Relaxed crystal structures

Rb3SbSe3 (P213), relaxed in r2SCAN+rVV10:
{"group": "P2_13", "cell": {"a": 10.095}, "sites": [["Rb", "4a", 0.0733, 0.0733, 0.0733], ["Rb", "4a", 0.3126, 0.3126, 0.3126], ["Rb", "4a", 0.8196, 0.8196, 0.8196], ["Sb", "4a", 0.5293, 0.5293, 0.5293], ["Se", "12b", 0.0036, 0.2135, 0.3965]]}
